Relaxed structures from a DFT study of these cases:
- the reaction Zr* + F* + HCl(g) → ZrCl* + HF(g) at a top Zr atom (originally bonded to 6 F) on amorphous ZrF4
- the reaction ZrCl* + 3 F* → Zr vacancy + ZrF3Cl(g) at a top Zr atom (originally bonded to 6 F) on amorphous ZrF4
- the reaction Zr* + 4 F* → Zr vacancy + ZrF4(g) at a top Zr atom (originally bonded to 6 F) on amorphous ZrF4
- the reaction Zr* + 4 F* + HCl(g) → Zr vacancy + ZrF3Cl(g) + HF(g) at a top Zr atom (originally bonded to 6 F) on amorphous ZrF4
- the reaction Zr* + F* + SiCl4(g) → ZrCl* + SiFCl3(g) at a top Zr atom (originally bonded to 6 F) on amorphous ZrF4
- the reaction Zr* + 4 F* + SiCl4(g) → Zr vacancy + ZrF3Cl(g) + SiFCl3(g) at a top Zr atom (originally bonded to 6 F) on amorphous ZrF4
- a top Zr atom (originally bonded to 6 F) carrying 1 Cl (the surface has 1 F fewer) on amorphous ZrF4

They can include metastable forms and reference structures, such as a clean host or a free molecule. Learned potentials proposed many of the starting structures, and made any amorphous part.

A slab (84 F and 21 Zr atoms), relaxed in r2SCAN+rVV10 with the first 29 atoms held:
105
Lattice="11.8 0 0 0 11.8 0 0 0 32.5" pbc="T T F"
F 5.17 3.667 6
F 0.532 4.225 6.299
F 5.885 0.834 6.603
F 3.021 1.759 6.646
F 0.841 9.251 6.901
F 9.832 0.775 7.142
Zr 4.769 2.257 7.186
F 8.232 7.753 7.41
F 10.081 3.403 7.685
F 5.358 6.38 7.696
F 0.776 6.566 7.722
Zr 11.765 4.638 8.037
F 10.121 5.927 7.964
F 6.467 2.883 8.49
F 3.026 7.664 8.563
Zr 1.106 8.451 8.568
F 0.235 2.608 8.72
F 3.941 3.478 8.74
F 10.767 8.273 8.673
F 2.725 10.107 8.707
Zr 10.246 1.605 8.767
F 4.37 0.72 8.857
F 1.751 4.505 8.991
F 11.655 0.06 9.06
Zr 8.93 7.241 9.077
F 4.989 9.115 9.229
Zr 4.928 7.051 9.395
F 8.822 0.213 9.552
F 8.221 5.291 9.582
F 6.933 7.457 9.733
F 8.897 2.819 9.781
F 8.556 9.286 9.775
Zr 4.127 10.893 9.966
F 11.124 4.883 10.106
F 5.766 5.2 10.097
F 3.421 5.912 10.124
F 0.644 9.707 10.079
F 6.309 10.947 10.055
F 0.779 7.113 10.242
Zr 7.021 3.526 10.33
Zr 3.121 3.914 10.602
F 2.255 11.65 10.562
F 2.151 2.296 10.705
F 10.878 1.413 10.859
F 5.013 3.031 10.913
F 9.986 7.079 10.892
F 7.04 1.68 11.024
Zr 8.116 10.826 11.077
Zr 0.299 11.56 11.116
F 10.278 10.604 11.164
F 3.545 9.508 11.374
F 1.427 4.781 11.466
F 4.968 7.465 11.496
F 4.486 0.238 11.632
Zr 11.641 6.087 11.777
F 7.725 4.132 12.108
F 2.426 7.266 12.258
F 8.287 9.233 12.343
F 8.88 0.397 12.365
F 3.877 4.654 12.398
F 0.759 10.159 12.506
F 6.587 11.035 12.516
F 10.061 5.123 12.632
F 0.825 0.944 12.662
F 11.628 7.841 12.817
F 8.032 6.697 13.048
Zr 3.886 8.211 13.123
F 2.266 3.121 13.533
F 0.559 5.504 13.591
F 4.374 10.183 13.631
Zr 5.237 0.352 13.712
F 4.999 2.43 13.688
F 5.979 8.314 13.652
F 3.199 0.656 13.921
F 9.087 2.743 13.9
F 6.173 4.767 13.922
F 10.56 10.896 13.939
Zr 8.279 4.801 14.108
F 7.135 1.11 14.161
F 4.134 6.528 14.181
F 2.239 8.805 14.286
Zr 7.921 8.398 14.374
Zr 9.197 0.684 14.476
Zr 4.074 4.195 14.498
Zr 0.168 9.379 14.466
F 8.205 10.565 14.548
F 9.953 8.481 14.551
F 11.14 1.382 14.677
F 1.189 11.185 14.743
Zr 1.5 1.534 14.765
F 10.221 5.103 15.174
F 8.127 6.541 15.344
F 2.389 5.197 15.388
F 0.398 7.381 15.386
F 0.552 3.36 15.474
F 5.252 11.722 15.529
F 3.247 2.649 15.601
F 7.832 3.963 15.729
Zr 0.367 5.361 15.692
F 7.1 8.773 16.02
F 4.894 4.603 16.128
F 8.967 0.773 16.321
F 11.557 9.729 16.262
F 1.458 1.124 16.59
F 0.277 5.492 17.56

A slab (1 Cl, 83 F and 21 Zr atoms), relaxed in r2SCAN+rVV10 with the first 29 atoms held:
105
Lattice="11.8 0 0 0 11.8 0 0 0 32.5" pbc="T T F"
F 5.17 3.667 6
F 0.532 4.225 6.299
F 5.885 0.834 6.603
F 3.021 1.759 6.646
F 0.841 9.251 6.901
F 9.832 0.775 7.142
Zr 4.769 2.257 7.186
F 8.232 7.753 7.41
F 10.081 3.403 7.685
F 5.358 6.38 7.696
F 0.776 6.566 7.722
Zr 11.765 4.638 8.037
F 10.121 5.927 7.964
F 6.467 2.883 8.49
F 3.026 7.664 8.563
Zr 1.106 8.451 8.568
F 0.235 2.608 8.72
F 3.941 3.478 8.74
F 10.767 8.273 8.673
F 2.725 10.107 8.707
Zr 10.246 1.605 8.767
F 4.37 0.72 8.857
F 1.751 4.505 8.991
F 11.655 0.06 9.06
Zr 8.93 7.241 9.077
F 4.989 9.115 9.229
Zr 4.928 7.051 9.395
F 8.822 0.213 9.552
F 8.221 5.291 9.582
F 6.933 7.457 9.733
F 8.897 2.819 9.781
F 8.557 9.286 9.775
Zr 4.128 10.893 9.966
F 11.125 4.882 10.106
F 5.767 5.199 10.097
F 3.421 5.911 10.123
F 0.644 9.707 10.078
F 6.31 10.947 10.055
F 0.779 7.112 10.243
Zr 7.021 3.526 10.33
Zr 3.121 3.915 10.603
F 2.256 11.65 10.563
F 2.149 2.297 10.702
F 10.878 1.413 10.859
F 5.012 3.031 10.913
F 9.987 7.079 10.891
F 7.041 1.68 11.025
Zr 8.116 10.826 11.077
Zr 0.3 11.561 11.115
F 10.279 10.604 11.165
F 3.549 9.511 11.378
F 1.428 4.783 11.467
F 4.967 7.465 11.495
F 4.487 0.239 11.632
Zr 11.64 6.086 11.778
F 7.723 4.131 12.109
F 2.428 7.267 12.26
F 8.289 9.234 12.342
F 8.882 0.396 12.366
F 3.88 4.659 12.396
F 0.76 10.162 12.505
F 6.588 11.036 12.517
F 10.059 5.12 12.628
F 0.824 0.946 12.66
F 11.631 7.841 12.812
F 8.036 6.697 13.048
Zr 3.889 8.212 13.125
F 2.272 3.118 13.524
F 0.551 5.492 13.593
F 5.983 8.314 13.647
F 4.38 10.184 13.64
Zr 5.238 0.355 13.713
F 5.001 2.433 13.686
F 3.2 0.655 13.918
F 9.091 2.743 13.898
F 6.174 4.769 13.923
F 10.561 10.896 13.945
Zr 8.281 4.8 14.108
F 7.137 1.112 14.159
F 4.138 6.531 14.183
F 2.243 8.81 14.285
Zr 7.922 8.397 14.373
Zr 9.198 0.684 14.477
Zr 4.075 4.199 14.495
F 9.954 8.483 14.547
Zr 0.17 9.378 14.463
F 8.206 10.565 14.548
F 11.142 1.382 14.679
F 1.187 11.187 14.744
Zr 1.501 1.537 14.759
F 10.224 5.108 15.169
F 8.124 6.539 15.344
F 2.384 5.201 15.375
F 0.403 7.373 15.36
F 0.552 3.367 15.457
F 5.252 11.742 15.534
F 3.248 2.654 15.596
F 7.833 3.956 15.725
Zr 0.367 5.363 15.694
F 7.097 8.774 16.016
F 4.89 4.607 16.128
F 8.969 0.771 16.323
F 11.574 9.707 16.267
F 1.464 1.128 16.585
Cl 0.256 5.532 18.004

A slab (1 Cl, 83 F and 21 Zr atoms), relaxed in r2SCAN+rVV10 with the first 29 atoms held:
105
Lattice="11.8 0 0 0 11.8 0 0 0 32.5" pbc="T T F"
F 5.17 3.667 6
F 0.532 4.225 6.299
F 5.885 0.834 6.603
F 3.021 1.759 6.646
F 0.841 9.251 6.901
F 9.832 0.775 7.142
Zr 4.769 2.257 7.186
F 8.232 7.753 7.41
F 10.081 3.403 7.685
F 5.358 6.38 7.696
F 0.776 6.566 7.722
Zr 11.765 4.638 8.037
F 10.121 5.927 7.964
F 6.467 2.883 8.49
F 3.026 7.664 8.563
Zr 1.106 8.451 8.568
F 0.235 2.608 8.72
F 3.941 3.478 8.74
F 10.767 8.273 8.673
F 2.725 10.107 8.707
Zr 10.246 1.605 8.767
F 4.37 0.72 8.857
F 1.751 4.505 8.991
F 11.655 0.06 9.06
Zr 8.93 7.241 9.077
F 4.989 9.115 9.229
Zr 4.928 7.051 9.395
F 8.822 0.213 9.552
F 8.221 5.291 9.582
F 6.932 7.462 9.715
F 8.894 2.823 9.782
F 8.555 9.286 9.756
Zr 4.125 10.9 9.959
F 6.302 10.953 10.034
F 11.114 4.893 10.084
F 5.795 5.223 10.1
F 0.646 9.688 10.089
F 3.449 5.901 10.197
F 0.823 7.096 10.224
Zr 7.029 3.539 10.323
Zr 3.083 3.897 10.595
F 2.245 11.636 10.583
F 2.132 2.277 10.794
F 10.864 1.402 10.852
F 5.006 3.112 10.943
F 9.972 7.071 10.888
F 7.011 1.696 11.018
Zr 8.102 10.818 11.076
F 10.271 10.581 11.165
Zr 0.281 11.539 11.151
F 1.392 4.765 11.446
F 3.575 9.531 11.393
F 5.01 7.494 11.487
F 4.494 0.295 11.587
Zr 11.65 6.113 11.747
F 7.752 4.079 12.128
F 2.508 7.286 12.282
F 8.26 9.203 12.303
F 8.866 0.352 12.388
F 0.796 10.145 12.531
F 6.562 11.06 12.495
F 3.593 4.381 12.562
F 10.096 5.091 12.606
F 0.685 0.897 12.732
F 11.635 7.893 12.687
F 8.019 6.643 13.014
Zr 3.943 8.286 13.12
F 0.592 5.659 13.556
F 6.012 8.398 13.632
F 4.371 10.278 13.632
Zr 5.203 0.449 13.672
F 3.128 0.851 13.726
F 5.168 2.542 13.714
F 9.18 2.603 13.853
F 6.282 4.895 13.935
F 10.577 10.886 13.948
F 0.921 3.267 13.975
Zr 8.456 4.719 14.073
F 4.306 6.537 14.132
F 7.142 1.015 14.203
Zr 7.981 8.314 14.333
F 2.351 8.812 14.319
Zr 9.215 0.584 14.517
F 9.993 8.448 14.452
Zr 0.221 9.263 14.497
Zr 4.371 4.383 14.578
F 8.204 10.442 14.555
F 1.211 11.135 14.783
Zr 1.438 1.459 14.882
F 11.135 1.288 15.027
F 3.153 2.854 15.139
F 10.361 4.732 15.083
F 0.453 7.354 15.244
F 2.551 5.251 15.274
F 8.439 6.426 15.276
F 5.034 0.143 15.505
Zr 0.538 4.973 15.535
F 7.843 3.828 15.613
F 7.144 8.513 16.001
F 11.491 9.696 16.243
F 8.846 0.635 16.341
F 0.752 3.146 16.313
F 5.046 4.545 16.309
F 2.042 0.946 16.576
Cl 0.274 5.754 17.712

A slab (1 Cl, 83 F and 21 Zr atoms), relaxed in r2SCAN+rVV10 with the first 29 atoms held:
105
Lattice="11.8 0 0 0 11.8 0 0 0 32.5" pbc="T T F"
F 5.17 3.667 6
F 0.532 4.225 6.299
F 5.885 0.834 6.603
F 3.021 1.759 6.646
F 0.841 9.251 6.901
F 9.832 0.775 7.142
Zr 4.769 2.257 7.186
F 8.232 7.753 7.41
F 10.081 3.403 7.685
F 5.358 6.38 7.696
F 0.776 6.566 7.722
Zr 11.765 4.638 8.037
F 10.121 5.927 7.964
F 6.467 2.883 8.49
F 3.026 7.664 8.563
Zr 1.106 8.451 8.568
F 0.235 2.608 8.72
F 3.941 3.478 8.74
F 10.767 8.273 8.673
F 2.725 10.107 8.707
Zr 10.246 1.605 8.767
F 4.37 0.72 8.857
F 1.751 4.505 8.991
F 11.655 0.06 9.06
Zr 8.93 7.241 9.077
F 4.989 9.115 9.229
Zr 4.928 7.051 9.395
F 8.822 0.213 9.552
F 8.221 5.291 9.582
F 6.929 7.453 9.742
F 8.906 2.827 9.792
F 8.545 9.291 9.772
Zr 4.119 10.897 9.964
F 6.293 10.957 10.048
F 11.188 4.899 10.093
F 5.761 5.2 10.1
F 3.41 5.921 10.116
F 0.644 9.699 10.098
F 0.811 7.114 10.249
Zr 7.031 3.532 10.342
Zr 3.123 3.919 10.564
F 2.228 11.661 10.555
F 2.173 2.301 10.809
F 10.869 1.402 10.853
F 5.017 3.025 10.881
F 10.007 7.057 10.873
F 7.05 1.681 11.019
Zr 8.096 10.834 11.08
Zr 0.274 11.541 11.112
F 10.27 10.586 11.162
F 3.507 9.52 11.376
F 1.453 4.748 11.514
F 4.92 7.477 11.491
F 4.457 0.25 11.616
Zr 11.683 6.096 11.817
F 7.65 4.14 12.167
F 3.897 4.671 12.328
F 2.408 7.264 12.292
F 8.231 9.237 12.328
F 8.871 0.388 12.368
F 10.114 5.013 12.504
F 6.56 11.072 12.507
F 0.781 10.219 12.557
F 0.748 0.998 12.664
F 11.595 7.895 12.769
F 8.13 6.704 13.042
Zr 3.853 8.266 13.122
F 5.048 2.472 13.577
F 0.599 5.581 13.642
F 5.951 8.311 13.596
F 4.364 10.21 13.625
Zr 5.217 0.414 13.696
F 2.63 3.024 13.848
F 3.169 0.66 13.906
F 9.179 2.711 13.887
F 10.541 10.923 13.907
F 7.129 1.147 14.146
F 6.168 4.922 14.051
Zr 8.437 4.85 14.106
F 4.159 6.565 14.208
F 2.216 8.835 14.295
Zr 4.213 4.349 14.396
Zr 7.868 8.409 14.375
Zr 9.155 0.678 14.504
F 9.886 8.528 14.514
Zr 0.106 9.362 14.489
F 8.166 10.574 14.532
Zr 1.388 1.507 14.69
F 11.112 1.289 14.927
F 10.212 5.396 14.95
F 1.15 11.231 14.859
F 0.57 3.383 15.113
F 2.543 5.047 15.33
F 7.992 6.574 15.348
F 0.242 7.448 15.315
F 5.227 11.793 15.512
F 7.911 3.963 15.674
Zr 0.445 5.394 15.846
F 4.687 3.527 16.008
F 6.992 8.825 15.984
F 8.844 0.73 16.336
F 11.429 9.792 16.251
F 2.174 1.527 16.383
F 1.426 6.248 17.21
Cl 10.987 4.357 17.552

A slab (80 F and 20 Zr atoms), relaxed in r2SCAN+rVV10 with the first 29 atoms held:
100
Lattice="11.8 0 0 0 11.8 0 0 0 32.5" pbc="T T F"
F 5.17 3.667 6
F 0.532 4.225 6.299
F 5.885 0.834 6.603
F 3.021 1.759 6.646
F 0.841 9.251 6.901
F 9.832 0.775 7.142
Zr 4.769 2.257 7.186
F 8.232 7.753 7.41
F 10.081 3.403 7.685
F 5.358 6.38 7.696
F 0.776 6.566 7.722
Zr 11.765 4.638 8.037
F 10.121 5.927 7.964
F 6.467 2.883 8.49
F 3.026 7.664 8.563
Zr 1.106 8.451 8.568
F 0.235 2.608 8.72
F 3.941 3.478 8.74
F 10.767 8.273 8.673
F 2.725 10.107 8.707
Zr 10.246 1.605 8.767
F 4.37 0.72 8.857
F 1.751 4.505 8.991
F 11.655 0.06 9.06
Zr 8.93 7.241 9.077
F 4.989 9.115 9.229
Zr 4.928 7.051 9.395
F 8.822 0.213 9.552
F 8.221 5.291 9.582
F 8.487 9.268 9.632
F 8.845 2.784 9.704
F 6.936 7.425 9.725
Zr 4.089 10.912 9.973
F 6.282 11 9.981
F 11.124 4.82 10.089
F 5.764 5.207 10.088
F 0.619 9.683 10.066
F 3.432 5.932 10.192
Zr 7.026 3.544 10.331
F 0.797 7.098 10.252
Zr 3.13 3.922 10.588
F 2.191 11.598 10.579
F 2.153 2.329 10.773
F 10.845 1.354 10.89
F 5.005 3.076 10.899
F 10.056 7.049 10.899
F 10.192 10.444 10.962
Zr 8.07 10.776 11.007
F 7.003 1.742 11.085
Zr 0.185 11.453 11.185
F 3.627 9.535 11.424
F 5.091 7.52 11.517
F 4.474 0.289 11.606
F 1.441 4.825 11.582
Zr 11.648 6.029 11.754
F 8.205 4.051 11.912
F 8.155 9.073 12.145
F 2.601 7.281 12.219
F 8.79 0.327 12.316
F 0.922 9.92 12.447
F 6.532 10.949 12.432
F 3.694 4.421 12.514
F 1 0.886 12.564
F 10.454 4.858 12.799
F 6.268 5.022 12.995
F 8.721 6.619 13.041
Zr 3.96 8.263 13.147
F 10.874 11.238 13.131
F 0.19 7.335 13.152
F 5.277 2.438 13.507
Zr 5.295 0.369 13.657
F 0.883 3.361 13.711
F 4.407 10.246 13.677
F 3.257 0.881 13.82
F 6.088 8.405 13.839
F 10.142 8.718 13.903
F 9 2.658 13.993
Zr 8.37 4.68 13.951
F 4.279 6.462 14.107
F 7.202 0.899 14.166
Zr 8.115 8.262 14.217
F 2.351 8.823 14.26
Zr 4.83 4.364 14.353
Zr 0.176 9.651 14.414
F 8.27 10.42 14.355
Zr 9.323 0.506 14.47
Zr 1.491 1.739 14.521
F 11.169 1.442 14.669
F 3.193 3.214 14.791
F 1.253 11.318 14.827
F 7.4 6.369 14.924
F 6.811 3.829 15.016
F 9.629 5.011 15.3
F 10.578 10.79 15.439
F 5.129 0.138 15.515
F 0.328 8.542 15.913
F 8.462 8.444 16.044
F 4.717 4.907 16.142
F 8.848 0.872 16.233
F 1.48 1.834 16.394

A slab (80 F and 20 Zr atoms), relaxed in r2SCAN+rVV10 with the first 29 atoms held:
100
Lattice="11.8 0 0 0 11.8 0 0 0 32.5" pbc="T T F"
F 5.17 3.667 6
F 0.532 4.225 6.299
F 5.885 0.834 6.603
F 3.021 1.759 6.646
F 0.841 9.251 6.901
F 9.832 0.775 7.142
Zr 4.769 2.257 7.186
F 8.232 7.753 7.41
F 10.081 3.403 7.685
F 5.358 6.38 7.696
F 0.776 6.566 7.722
Zr 11.765 4.638 8.037
F 10.121 5.927 7.964
F 6.467 2.883 8.49
F 3.026 7.664 8.563
Zr 1.106 8.451 8.568
F 0.235 2.608 8.72
F 3.941 3.478 8.74
F 10.767 8.273 8.673
F 2.725 10.107 8.707
Zr 10.246 1.605 8.767
F 4.37 0.72 8.857
F 1.751 4.505 8.991
F 11.655 0.06 9.06
Zr 8.93 7.241 9.077
F 4.989 9.115 9.229
Zr 4.928 7.051 9.395
F 8.822 0.213 9.552
F 8.221 5.291 9.582
F 8.796 2.754 9.643
F 6.942 7.462 9.738
F 8.577 9.267 9.76
F 5.776 5.209 10.039
Zr 4.121 10.86 9.983
F 11.211 4.941 10.111
F 0.623 9.709 10.065
F 6.328 10.954 10.054
F 3.449 5.859 10.237
F 0.942 7.157 10.263
Zr 7.029 3.566 10.427
Zr 3.086 3.831 10.55
F 2.246 11.659 10.566
F 2.012 2.274 10.694
F 4.973 3.003 10.821
F 10.85 1.425 10.85
F 10.149 7.052 10.879
F 10.269 10.624 11.132
Zr 8.124 10.804 11.076
Zr 0.288 11.578 11.067
F 7.075 1.772 11.199
F 3.458 9.48 11.333
F 4.953 7.524 11.451
F 4.485 0.187 11.643
F 1.406 4.714 11.582
F 8.599 4.054 11.788
Zr 0.011 6.13 11.766
F 8.396 9.193 12.303
F 8.862 0.311 12.46
F 3.51 3.987 12.541
F 6.392 4.39 12.513
F 2.342 6.939 12.518
F 0.611 10.164 12.472
F 6.598 10.957 12.507
F 0.727 0.882 12.682
F 10.669 5.016 12.9
F 8.768 6.649 13.042
F 11.75 7.675 13.081
Zr 3.892 8.03 13.259
F 5.195 2.173 13.438
F 4.597 6.01 13.478
F 6.134 8.347 13.538
F 4.367 10.075 13.584
Zr 5.176 0.158 13.728
F 3.105 0.638 13.824
Zr 8.375 4.665 13.789
F 0.868 3.254 13.919
F 8.918 2.594 14.007
F 2.097 8.916 14.017
F 10.489 10.855 14.083
Zr 4.805 4.117 14.212
Zr 7.995 8.22 14.295
F 7.068 0.836 14.378
Zr 0.163 9.408 14.431
Zr 9.12 0.563 14.587
F 7.186 6.182 14.626
F 10.041 8.462 14.623
F 8.123 10.339 14.592
Zr 1.423 1.588 14.654
F 11.026 1.365 14.817
F 6.774 3.751 14.834
F 3.245 2.93 14.874
F 1.027 11.213 14.942
F 4.062 7.801 15.116
F 9.503 4.935 15.264
F 4.958 11.738 15.58
F 4.598 4.886 15.903
F 7.726 8.223 16.142
F 0.398 8.814 16.188
F 8.939 0.505 16.444
F 1.403 1.712 16.522

A slab (80 F and 20 Zr atoms), relaxed in r2SCAN+rVV10 with the first 29 atoms held:
100
Lattice="11.8 0 0 0 11.8 0 0 0 32.5" pbc="T T F"
F 5.17 3.667 6
F 0.532 4.225 6.299
F 5.885 0.834 6.603
F 3.021 1.759 6.646
F 0.841 9.251 6.901
F 9.832 0.775 7.142
Zr 4.769 2.257 7.186
F 8.232 7.753 7.41
F 10.081 3.403 7.685
F 5.358 6.38 7.696
F 0.776 6.566 7.722
Zr 11.765 4.638 8.037
F 10.121 5.927 7.964
F 6.467 2.883 8.49
F 3.026 7.664 8.563
Zr 1.106 8.451 8.568
F 0.235 2.608 8.72
F 3.941 3.478 8.74
F 10.767 8.273 8.673
F 2.725 10.107 8.707
Zr 10.246 1.605 8.767
F 4.37 0.72 8.857
F 1.751 4.505 8.991
F 11.655 0.06 9.06
Zr 8.93 7.241 9.077
F 4.989 9.115 9.229
Zr 4.928 7.051 9.395
F 8.822 0.213 9.552
F 8.221 5.291 9.582
F 8.873 2.806 9.748
F 6.932 7.475 9.715
F 8.568 9.3 9.812
Zr 4.136 10.895 9.949
F 6.315 10.944 10.05
F 11.171 4.893 10.095
F 5.797 5.232 10.097
F 0.635 9.717 10.077
F 3.451 5.915 10.188
Zr 7.016 3.531 10.312
F 0.785 7.143 10.259
F 2.263 11.688 10.518
Zr 3.072 3.92 10.598
F 10.857 1.422 10.831
F 2.115 2.306 10.859
F 5.003 3.106 10.903
F 9.973 7.058 10.89
F 7.002 1.671 10.99
Zr 8.108 10.846 11.098
Zr 0.303 11.575 11.07
F 10.296 10.627 11.228
F 3.597 9.57 11.409
F 1.422 4.81 11.508
F 5.029 7.526 11.505
F 4.49 0.28 11.589
Zr 11.662 6.129 11.87
F 7.863 4.004 12.066
F 2.503 7.345 12.151
F 8.847 0.408 12.422
F 8.279 9.268 12.376
F 3.669 4.443 12.513
F 0.969 10.269 12.482
F 6.549 11.039 12.513
F 10.126 5.003 12.647
F 0.649 0.917 12.672
F 11.568 8.113 12.711
F 8.466 6.8 13.085
Zr 3.908 8.235 13.115
F 6.147 5.343 13.199
F 5.188 2.451 13.475
F 0.552 5.989 13.636
Zr 5.175 0.396 13.657
F 3.107 0.835 13.691
F 4.355 10.22 13.688
F 0.767 3.25 13.821
F 6.002 8.335 13.759
Zr 8.33 4.883 13.974
F 10.553 10.922 13.985
F 8.944 2.71 14.067
F 4.059 6.497 14.156
F 2.223 8.774 14.204
F 7.064 0.992 14.273
Zr 0.183 9.447 14.307
Zr 4.751 4.38 14.368
Zr 7.966 8.418 14.431
Zr 9.148 0.705 14.548
Zr 1.412 1.655 14.613
F 8.192 10.544 14.563
F 10.002 8.516 14.658
F 3.146 3.144 14.803
F 11.061 1.391 14.882
F 1.102 11.238 14.868
F 6.758 3.879 14.963
F 7.577 6.454 15.192
F 9.666 4.961 15.284
F 4.908 0.224 15.508
F 0.363 8.878 16.079
F 4.64 4.929 16.153
F 7.437 8.755 16.198
F 8.866 0.678 16.392
F 1.491 1.746 16.484

A slab (80 F and 20 Zr atoms), relaxed in r2SCAN+rVV10 with the first 29 atoms held:
100
Lattice="11.8 0 0 0 11.8 0 0 0 32.5" pbc="T T F"
F 5.17 3.667 6
F 0.532 4.225 6.299
F 5.885 0.834 6.603
F 3.021 1.759 6.646
F 0.841 9.251 6.901
F 9.832 0.775 7.142
Zr 4.769 2.257 7.186
F 8.232 7.753 7.41
F 10.081 3.403 7.685
F 5.358 6.38 7.696
F 0.776 6.566 7.722
Zr 11.765 4.638 8.037
F 10.121 5.927 7.964
F 6.467 2.883 8.49
F 3.026 7.664 8.563
Zr 1.106 8.451 8.568
F 0.235 2.608 8.72
F 3.941 3.478 8.74
F 10.767 8.273 8.673
F 2.725 10.107 8.707
Zr 10.246 1.605 8.767
F 4.37 0.72 8.857
F 1.751 4.505 8.991
F 11.655 0.06 9.06
Zr 8.93 7.241 9.077
F 4.989 9.115 9.229
Zr 4.928 7.051 9.395
F 8.822 0.213 9.552
F 8.221 5.291 9.582
F 8.801 2.751 9.662
F 8.591 9.291 9.666
F 5.711 5.15 9.81
F 6.936 7.459 9.768
Zr 4.134 10.912 9.922
F 6.317 10.981 9.992
F 11.269 4.939 10.117
F 0.666 9.704 10.08
F 3.441 5.937 10.248
F 0.846 7.093 10.167
Zr 7.028 3.592 10.409
F 2.245 11.716 10.513
Zr 3.096 3.918 10.585
F 10.868 1.381 10.847
F 4.918 3.001 10.843
F 2.022 2.395 10.916
F 9.924 6.868 10.928
Zr 8.101 10.743 11.036
F 10.298 10.549 11.141
Zr 0.291 11.534 11.093
F 7.004 1.78 11.201
F 3.595 9.547 11.341
F 5.011 7.473 11.525
F 4.456 0.284 11.586
F 1.511 4.951 11.663
Zr 11.764 6.275 11.813
F 8.495 3.86 11.918
F 6.291 4.732 12.093
F 2.373 7.488 12.121
F 8.132 8.979 12.117
F 11.447 8.298 12.155
F 6.508 10.976 12.438
F 8.841 0.098 12.476
F 1.05 10.213 12.491
F 3.749 4.385 12.551
F 0.627 0.818 12.764
F 10.785 4.755 12.755
Zr 3.868 8.352 13.063
F 9.972 2.133 13.298
F 5.248 2.488 13.532
F 8.682 6.195 13.486
Zr 5.246 0.44 13.608
F 4.186 10.328 13.604
F 5.926 8.549 13.675
F 0.399 6.801 13.767
F 3.177 0.937 13.855
Zr 9.214 3.908 13.919
Zr 5.299 4.711 13.923
F 4.097 6.504 13.929
F 10.625 10.689 13.945
Zr 0.169 9.031 14.135
F 7.206 0.883 14.194
Zr 7.922 8.017 14.154
F 9.97 8.267 14.206
F 2.295 8.62 14.332
F 1.146 2.949 14.386
F 7.21 3.94 14.377
F 8.137 10.13 14.417
F 6.462 6.301 14.457
Zr 9.206 0.362 14.626
Zr 1.349 1.106 14.833
F 1.145 10.816 14.899
F 11.139 0.972 15.29
F 8.896 2.345 15.345
F 10.083 4.778 15.338
F 5.116 0.062 15.438
F 4.546 4.16 15.551
F 7.867 7.937 16.012
F 0.068 8.628 15.957
F 8.979 11.618 16.393
F 2.064 1.224 16.564

A slab (80 F and 20 Zr atoms), relaxed in r2SCAN+rVV10 with the first 29 atoms held:
100
Lattice="11.8 0 0 0 11.8 0 0 0 32.5" pbc="T T F"
F 5.17 3.667 6
F 0.532 4.225 6.299
F 5.885 0.834 6.603
F 3.021 1.759 6.646
F 0.841 9.251 6.901
F 9.832 0.775 7.142
Zr 4.769 2.257 7.186
F 8.232 7.753 7.41
F 10.081 3.403 7.685
F 5.358 6.38 7.696
F 0.776 6.566 7.722
Zr 11.765 4.638 8.037
F 10.121 5.927 7.964
F 6.467 2.883 8.49
F 3.026 7.664 8.563
Zr 1.106 8.451 8.568
F 0.235 2.608 8.72
F 3.941 3.478 8.74
F 10.767 8.273 8.673
F 2.725 10.107 8.707
Zr 10.246 1.605 8.767
F 4.37 0.72 8.857
F 1.751 4.505 8.991
F 11.655 0.06 9.06
Zr 8.93 7.241 9.077
F 4.989 9.115 9.229
Zr 4.928 7.051 9.395
F 8.822 0.213 9.552
F 8.221 5.291 9.582
F 8.487 9.268 9.631
F 8.842 2.782 9.701
F 6.936 7.425 9.725
Zr 4.088 10.911 9.973
F 6.282 11 9.981
F 11.126 4.826 10.09
F 5.764 5.207 10.087
F 0.619 9.683 10.065
F 3.432 5.93 10.192
Zr 7.025 3.546 10.333
F 0.8 7.101 10.251
Zr 3.128 3.921 10.588
F 2.191 11.598 10.578
F 2.151 2.329 10.773
F 10.844 1.353 10.89
F 5.003 3.076 10.899
F 10.058 7.051 10.9
F 10.192 10.443 10.959
Zr 8.071 10.775 11.006
F 7.002 1.747 11.093
Zr 0.185 11.453 11.184
F 3.623 9.53 11.421
F 5.091 7.519 11.516
F 4.473 0.285 11.608
F 1.438 4.824 11.583
Zr 11.651 6.034 11.755
F 8.219 4.051 11.906
F 8.155 9.071 12.144
F 2.6 7.273 12.219
F 8.79 0.323 12.317
F 0.926 9.922 12.445
F 6.531 10.946 12.432
F 3.691 4.42 12.514
F 1 0.884 12.564
F 10.462 4.863 12.803
F 6.268 5.003 12.983
F 8.716 6.614 13.037
F 0.191 7.35 13.15
Zr 3.959 8.259 13.146
F 10.874 11.233 13.13
F 5.275 2.43 13.507
Zr 5.296 0.363 13.659
F 0.88 3.354 13.714
F 4.404 10.242 13.674
F 3.257 0.874 13.825
F 6.085 8.405 13.837
Zr 8.368 4.674 13.947
F 10.135 8.713 13.908
F 9.002 2.656 13.992
F 4.285 6.457 14.103
F 7.203 0.896 14.168
Zr 8.109 8.257 14.216
F 2.35 8.818 14.259
Zr 4.829 4.357 14.351
Zr 0.175 9.642 14.409
F 8.266 10.415 14.358
Zr 9.322 0.498 14.472
Zr 1.49 1.733 14.522
F 11.169 1.434 14.671
F 3.193 3.21 14.788
F 1.25 11.311 14.826
F 7.387 6.362 14.913
F 6.81 3.823 15.013
F 9.622 5.016 15.299
F 10.575 10.782 15.437
F 5.134 0.123 15.516
F 0.328 8.537 15.911
F 8.445 8.431 16.046
F 4.72 4.901 16.14
F 8.85 0.87 16.234
F 1.485 1.828 16.396
